Relaxed surfaces of LiZr15Hf4LuO39 (P1)

Miller indices refer to the conventional cell with roughly a = 7.4 Å, b = 7.5 Å, c = 14.5 Å, alpha = 100.9°, beta = 81.0°, gamma = 114.2°. A slab's termination, or an adsorbate's site, needn't be the most stable one. Unless it was free, the lattice is the bulk crystal's, which may come from another functional.

A (011) slab (8 Hf, 2 Li, 2 Lu, 78 O and 30 Zr atoms), relaxed in r2SCAN with the first 46 atoms held:
120
Lattice="7.3628 0 0 2.0768 16.651 0 0 0 27.687" pbc="T T F"
Zr 2.467 12.62 11.777
O 6.055 8.51 11.948
Zr 7.956 9.762 12.042
O 2.522 10.508 12.077
O 4.468 12.219 12.103
Zr 6.391 12.961 12.124
O 8.291 14.204 12.217
O 3.514 5.862 12.254
Zr 4.523 10.083 12.426
Li 6.271 2.644 12.499
O 4.597 1.972 12.644
O 5.396 14.809 12.666
Zr 5.467 6.659 12.92
O 1.723 2.464 13.079
O 6.439 10.913 13.052
Zr 3.58 3.815 13.197
O 5.489 4.503 13.156
O 7.475 6.366 13.287
Zr 2.044 7.054 13.298
O 3.933 8.252 13.404
O 8.589 16.558 13.411
Lu 7.61 4.235 13.681
O 8.434 8.892 13.85
O 2.242 12.691 13.809
Hf 1.057 0.728 14.071
O 2.176 5.018 14.276
O 6.718 13.285 14.252
O 3.051 0.324 14.406
Zr 8.63 14.518 14.355
O 3.19 15.266 14.376
Zr 4.973 1.045 14.493
O 6.86 2.268 14.486
O 4.204 10.63 14.598
Zr 5.186 14.848 14.721
O 4.006 2.896 15.016
O 5.207 6.678 14.96
Zr 6.117 11.446 15.233
O 7.114 15.685 15.375
O 2.327 7.34 15.452
Zr 4.255 8.542 15.549
O 6.169 9.306 15.56
O 8.12 11.039 15.571
Zr 2.686 11.77 15.617
O 4.582 13.031 15.697
O 7.133 4.629 15.868
Zr 8.176 8.909 15.899
O 4.288 12.739 7.698
O 5.243 9.151 7.999
O 8.146 13.179 8.108
O 2.291 9.807 8.414
Hf 6.07 13.521 8.403
Zr 4.252 10.724 8.562
O 4.651 15.106 8.736
O 6.248 11.569 8.775
Zr 2.801 14.105 8.797
O 7.296 7.004 8.894
Zr 8.263 11.234 9.07
O 0.77 3.185 9.178
O 9.043 15.665 9.199
O 3.808 7.29 9.436
Zr 1.749 7.817 9.46
O 5.234 3.831 9.599
O 1.906 5.693 9.701
Zr 5.723 8.154 9.7
O 2.697 12.157 9.662
Zr 7.305 4.853 9.767
O 7.608 9.412 9.951
O 2.819 1.088 10.09
Zr 3.868 5.3 10.23
O 6.101 13.85 10.321
O 4.624 9.947 10.383
Zr 4.625 1.934 10.588
O 5.716 6.168 10.779
Hf 4.973 15.729 10.772
O 6.887 16.481 10.829
Hf 1.287 2.238 10.873
O 3.147 14.448 10.863
O 6.698 1.53 10.979
O 3.166 3.489 11.108
O 7.906 11.775 11.099
Hf 8.887 16.024 11.178
O 7.658 4.049 11.544
O 1.685 7.945 11.457
O 1.11 0.917 16.121
O 8.982 13.576 16.177
Zr 1.585 5.596 16.402
O 2.747 9.735 16.565
Hf 7.445 2.508 16.757
O 7.485 7.1 16.804
Hf 3.703 2.487 16.926
Hf 5.657 5.9 16.905
O 4.903 15.367 16.874
O 5.64 1.694 17
O 1.932 3.627 17.023
O 4.443 7.521 17.307
O 5.999 11.576 17.271
Zr 6.834 16.317 17.376
O 4.515 4.371 17.476
O 3.053 12.136 17.697
O 8.853 15.831 17.778
O 7.923 9.414 17.947
Zr 4.96 13.397 17.943
Zr 3.434 16.548 17.96
O 6.876 14.246 18.146
O 3.321 0.928 18.242
Zr 8.904 13.725 18.16
O 1.865 6.026 18.362
O 0.593 1.67 18.48
Li 2.901 4.554 18.608
Zr 2.403 10.326 18.61
O 3.378 14.531 18.828
O 6.153 6.358 18.89
Zr 7.868 7.587 18.925
O 4.389 9.972 18.95
Zr 6.371 10.809 19.1
O 8.359 11.735 19.227
Lu 4.543 7.94 19.378
O 2.33 8.454 19.647
O 5.442 12.417 19.656
O 6.492 8.791 19.986

A (011) slab (8 Hf, 2 Li, 2 Lu, 78 O and 30 Zr atoms), relaxed in r2SCAN with the first 46 atoms held:
120
Lattice="7.3628 0 0 2.0768 16.651 0 0 0 27.5978" pbc="T T F"
Zr 2.43 10.248 11.732
O 6.048 6.053 11.892
O 3.402 14.502 11.864
Zr 7.906 7.404 12.009
O 2.451 8.093 11.968
O 4.438 9.956 12.1
Zr 6.369 10.644 12.11
O 3.475 3.497 12.223
O 8.258 11.841 12.216
Lu 4.573 7.824 12.494
O 6.567 16.281 12.621
O 5.396 12.482 12.662
Hf 5.383 4.317 12.884
O 1.604 0.224 13.065
O 6.502 8.608 13.089
Zr 3.516 1.456 13.167
O 5.438 2.205 13.188
O 7.376 3.913 13.218
Zr 1.935 4.634 13.305
O 3.823 5.857 13.298
O 8.53 14.219 13.411
Zr 7.435 1.787 13.534
O 0.968 6.486 13.828
O 2.169 10.267 13.772
Zr 3.08 15.035 14.046
O 2 2.624 14.187
O 6.653 10.93 14.265
Zr 8.58 12.132 14.362
O 3.131 12.895 14.373
O 5.083 14.628 14.383
Zr 7.011 15.359 14.429
O 8.907 16.62 14.51
O 4.095 8.219 14.68
Zr 5.139 12.499 14.711
O 5.131 4.382 14.916
O 3.948 0.554 14.975
Zr 6 9.06 15.153
O 7.065 13.324 15.345
O 2.29 5.014 15.425
Hf 4.163 6.195 15.46
O 6.096 6.953 15.482
Hf 2.624 9.406 15.595
O 7.119 2.336 15.717
O 8.036 8.693 15.665
O 4.505 10.641 15.663
Hf 8.109 6.552 15.865
O 4.226 10.384 7.678
O 5.161 6.737 7.979
O 8.118 10.776 8.068
O 2.207 7.392 8.384
Zr 6.015 11.179 8.369
Zr 4.211 8.323 8.552
O 4.593 12.76 8.719
O 6.181 9.203 8.75
Zr 2.762 11.716 8.77
O 7.132 4.552 8.92
Zr 8.201 8.867 9.034
O 0.728 0.856 9.14
O 8.977 13.273 9.173
Zr 1.594 5.436 9.343
O 1.897 3.359 9.48
O 5.272 1.659 9.622
O 2.649 9.761 9.629
Hf 7.238 2.521 9.703
O 3.694 5.077 9.675
Hf 5.662 5.796 9.728
O 7.51 7.02 9.893
O 4.949 15.467 10.023
Hf 3.818 3.008 10.23
O 6.098 11.536 10.299
O 4.544 7.542 10.361
Zr 6.765 16.277 10.638
O 3.106 12.047 10.813
Zr 4.953 13.423 10.78
O 8.779 15.8 10.802
Zr 3.357 16.583 10.821
O 6.864 14.145 10.879
O 7.832 9.418 11.044
O 3.177 1.187 11.078
Li 3.268 6.218 11.214
Zr 8.863 13.675 11.153
O 1.587 5.534 11.386
O 0.35 1.836 11.489
O 2.829 15.025 16.086
O 1.59 11.234 16.194
Zr 1.668 3.134 16.471
O 7.376 15.65 16.49
O 3.664 2.701 16.729
Li 7.404 10.43 16.714
Zr 7.188 0.244 16.762
O 1.757 1.041 16.768
Zr 5.575 3.4 16.8
O 7.424 4.769 16.763
O 4.857 13.01 16.81
Zr 3.775 0.534 16.98
O 4.447 5.316 17.245
O 6.011 9.252 17.208
Zr 6.751 13.846 17.395
O 5.586 1.361 17.564
O 3.026 9.711 17.677
O 7.902 7.017 17.915
Zr 4.834 11.034 17.919
Zr 3.308 14.293 17.898
O 6.79 11.766 17.956
O 5.334 15.295 18.024
O 8.647 13.552 18.102
O 1.508 3.508 18.438
Lu 1.592 11.395 18.433
O 2.479 15.998 18.436
Hf 2.327 7.922 18.508
O 5.913 4.06 18.844
Zr 7.759 5.093 18.813
O 4.344 7.583 18.755
O 3.479 12.295 18.843
Zr 6.343 8.438 19.05
Zr 4.491 5.633 19.183
O 8.295 9.272 19.246
O 2.407 6.007 19.472
O 5.363 10.011 19.612
O 6.299 6.425 19.899

A (010) slab (8 Hf, 2 Li, 2 Lu, 78 O and 30 Zr atoms), relaxed in r2SCAN with the first 54 atoms held:
120
Lattice="7.3628 0 0 -2.2487 14.2876 0 0 0 29.9365" pbc="T T F"
O 5.489 0.636 11.839
O 4.612 12.34 12.149
Lu 0.247 0.177 12.21
O 6.055 4.788 12.358
Zr 5.467 2.702 12.496
O 0.112 2.285 12.714
O 0.545 8.141 12.932
O 1.757 12.7 12.888
Zr 2.044 2.91 13.002
Zr 0.593 5.895 12.952
O -1.443 10.336 13.029
O 2.176 0.652 13.072
O 2.522 6.563 13.286
Zr 4.523 6.032 13.433
O 3.933 3.962 13.584
O 3.079 10.707 13.751
Zr 2.467 8.615 13.868
O 4.468 8.116 14.003
O 1.071 4.366 14.252
O -0.923 6.537 14.341
Zr -0.972 8.785 14.323
Hf 4.952 11.773 14.262
O 5.207 1.892 14.369
O 4.884 13.939 14.369
O -0.478 12.457 14.589
Hf 1.534 11.935 14.777
O 0.928 9.884 14.912
Zr 1.675 0.229 15.142
O 2.327 2.298 15.088
O 1.462 13.974 15.461
O 4.204 5.652 15.64
O 5.396 10.255 15.568
Hf 5.662 0.366 15.686
Zr 4.255 3.358 15.664
O 2.242 7.856 15.754
O 6.169 4.051 15.983
Zr 0.813 3.552 16.132
O 0.18 1.468 16.249
O -0.645 8.219 16.4
Zr 6.117 6.14 16.551
O 0.757 5.631 16.695
O 4.622 1.765 16.891
O 2.74 4.049 17.046
Zr 2.686 6.281 17.033
Zr 1.267 9.305 16.993
O 1.227 11.553 16.958
O -0.689 13.751 17.094
Li 3.234 0.136 17.233
O 3.19 9.98 17.316
Zr 5.186 9.458 17.462
O 4.582 7.401 17.618
O 3.8 14.024 17.691
Hf 3.134 12.035 17.894
O 5.127 11.53 18.036
O 0.768 1.364 7.583
O 0.746 13.377 7.659
O 5.185 1.692 8.3
O 4.461 13.341 8.285
Zr 2.443 13.949 8.453
Hf -0.975 14.059 8.626
Zr -0.029 2.539 8.927
O -0.06 4.764 8.986
O 5.211 7.006 9.033
O 1.956 3.311 9.086
Zr 3.844 2.677 9.543
O 3.203 0.652 9.665
O 2.328 7.463 9.677
O 3.817 4.799 9.755
Zr 1.777 5.291 9.829
Li 4.307 12.422 9.802
O 0.488 1.076 10.159
Zr 5.744 5.446 10.203
Zr 4.352 8.285 10.203
O 4.308 10.558 10.266
O 2.467 12.848 10.256
O 5.735 3.188 10.358
O -0.994 9.072 10.401
O -0.829 12.89 10.473
O 0.256 6.49 10.927
Zr 0.927 8.475 10.85
O 0.87 10.601 11.111
Hf -1.182 11.009 11.161
O 3.526 2.284 11.596
O 4.782 6.891 11.571
Zr 1.43 14.27 11.6
O 1.652 4.489 11.675
O 2.792 9.043 11.737
Zr 2.783 11.219 11.655
O 0.528 3.207 18.214
O 1.637 7.727 18.305
Zr 0.508 0.979 18.384
O 5.879 5.325 18.409
O -0.238 9.941 18.409
Zr -0.301 12.196 18.411
O 2.434 1.571 18.777
O 3.03 5.721 19.044
O 1.596 13.269 18.959
Lu 4.633 1.116 19.079
Zr 2.417 3.689 19.123
O 4.317 3.188 19.613
O 4.877 9.015 19.606
O -1.34 13.622 19.63
O 2.759 11.062 19.708
O 6.545 1.765 19.753
Zr 6.363 3.922 19.78
Zr 4.901 6.72 19.786
Zr 1.485 6.91 20.145
O -0.544 7.44 20.197
O 0.987 4.766 20.295
Zr -0.619 9.546 20.48
O -0.04 11.596 20.468
O 1.297 8.919 20.906
O 5.48 5.233 20.958
O 3.323 7.449 21.011
Zr 3.319 9.606 21.043
Hf 1.973 12.381 21.117
Hf -1.802 12.575 21.263
O 3.681 13.336 21.261
O 5.283 10.505 21.656
O 2.491 10.943 22.279

A (100) slab (8 Hf, 2 Li, 2 Lu, 78 O and 30 Zr atoms), relaxed in r2SCAN with the first 44 atoms held:
120
Lattice="7.4594 0 0 -2.7056 14.2081 0 0 0 28.5764" pbc="T T F"
O 2.834 4.081 11.914
O 4.01 8.54 11.861
O 1.607 1.415 12.047
O 0.885 12.091 12.033
Zr -0.824 13.384 12.223
Zr 3.632 2.147 12.337
Zr 2.589 13.194 12.415
Zr 7.078 1.925 12.655
O 5.348 3.225 12.883
O 3.381 11.245 12.881
O 4.653 13.91 12.905
O 2.232 6.776 12.95
O 3.576 0.159 13.205
O 5.875 7.209 13.249
O 0.415 3.73 13.319
O -0.305 9.886 13.292
Zr 6.184 5.05 13.508
Hf 2.119 4.788 13.743
Zr 0.501 7.967 13.761
Zr 3.904 7.731 13.987
O 3.023 2.899 14.235
O 2.204 9.018 14.183
O 4.17 5.514 14.258
O -0.935 12.604 14.318
O 6.6 1.486 14.578
Li 4.877 2.724 14.556
O 0.408 5.942 14.572
O 2.693 13.019 14.595
O 4.698 9.517 14.658
Zr 2.984 10.821 14.86
Zr -1.053 10.593 15.093
Zr 4.757 13.778 15.111
Zr 0.739 13.581 15.335
O 1.703 0.666 15.487
O 5.998 4.186 15.577
O -0.254 8.641 15.563
O 1.026 11.321 15.609
O 4.207 1.178 15.92
O 4.655 11.754 15.89
O 3.498 7.278 15.958
Hf 2.517 2.428 16.196
Hf 4.3 5.356 16.427
Lu 6.015 2.172 16.587
Hf 0.241 5.135 16.628
Li 2.18 2.639 7.287
O 0.109 9.701 7.385
O 2.042 12.115 7.703
O 2.315 0.903 7.792
O -1.718 12.424 7.92
Zr -1.379 10.478 8.384
Zr 0.287 13.389 8.421
Zr 1.806 10.125 8.5
Zr 3.688 12.975 8.654
O 4.76 0.183 8.775
O 1.653 3.673 8.793
O 2.353 8.22 8.801
O 7.129 0.701 8.942
O 3.965 10.68 8.856
O 5.31 3.867 9.101
O -0.932 6.573 9.261
O 0.201 11.243 9.402
Hf 5.541 1.869 9.642
Lu 1.458 1.622 9.734
Hf -0.211 4.799 9.742
Hf 3.219 4.492 9.998
O 1.565 5.752 10.207
O -1.567 9.39 10.202
O -0.405 13.841 10.24
O 3.572 2.364 10.253
O 4.03 6.325 10.445
O -0.278 2.781 10.601
O 2.046 9.921 10.639
O 3.376 12.559 10.576
Zr 2.316 7.616 10.7
Zr 5.795 7.324 10.942
Zr 4.103 10.516 11.102
Zr 0.093 10.318 11.38
O -0.92 5.396 11.519
O -1.641 11.595 11.525
O 5.405 1.009 11.558
O 0.375 8.121 11.552
O 6.002 6.402 16.768
O 0.66 3.046 16.939
O 6.718 0.154 16.957
O 2.848 9.984 17.051
O 4.128 3.413 17.278
O 1.05 6.891 17.331
O -0.972 10.392 17.276
O 0.31 13.141 17.282
Zr -0.697 8.198 17.47
Zr 2.752 8.007 17.752
Zr 1.071 11.213 17.894
O 2.432 1.615 18.227
O 3.504 5.979 18.24
O 4.823 8.596 18.2
Zr 4.532 10.917 18.167
O 2.828 12.204 18.387
O -0.216 4.659 18.592
O 0.941 9.108 18.643
O 6.085 2.006 18.725
O -2.161 12.716 18.708
Zr 3.666 14.042 18.901
Zr -0.363 13.762 19.101
Zr 4.074 2.493 19.228
Zr 0.671 2.696 19.261
O -0.851 7.259 19.472
O 0.344 11.955 19.563
O 4.268 0.468 19.699
O 0.612 0.695 19.856
O 2.419 3.629 19.881
O 2.881 7.815 19.97
O 4.387 10.289 20.045
O 4.787 4.263 20.158
Zr 3.122 5.614 20.159
Zr 5.031 8.427 20.339
Hf -0.859 5.165 20.371
Zr 0.748 8.068 20.477
O -0.105 3.468 20.92
O 1.072 6.129 20.92
O -0.747 8.858 21.44
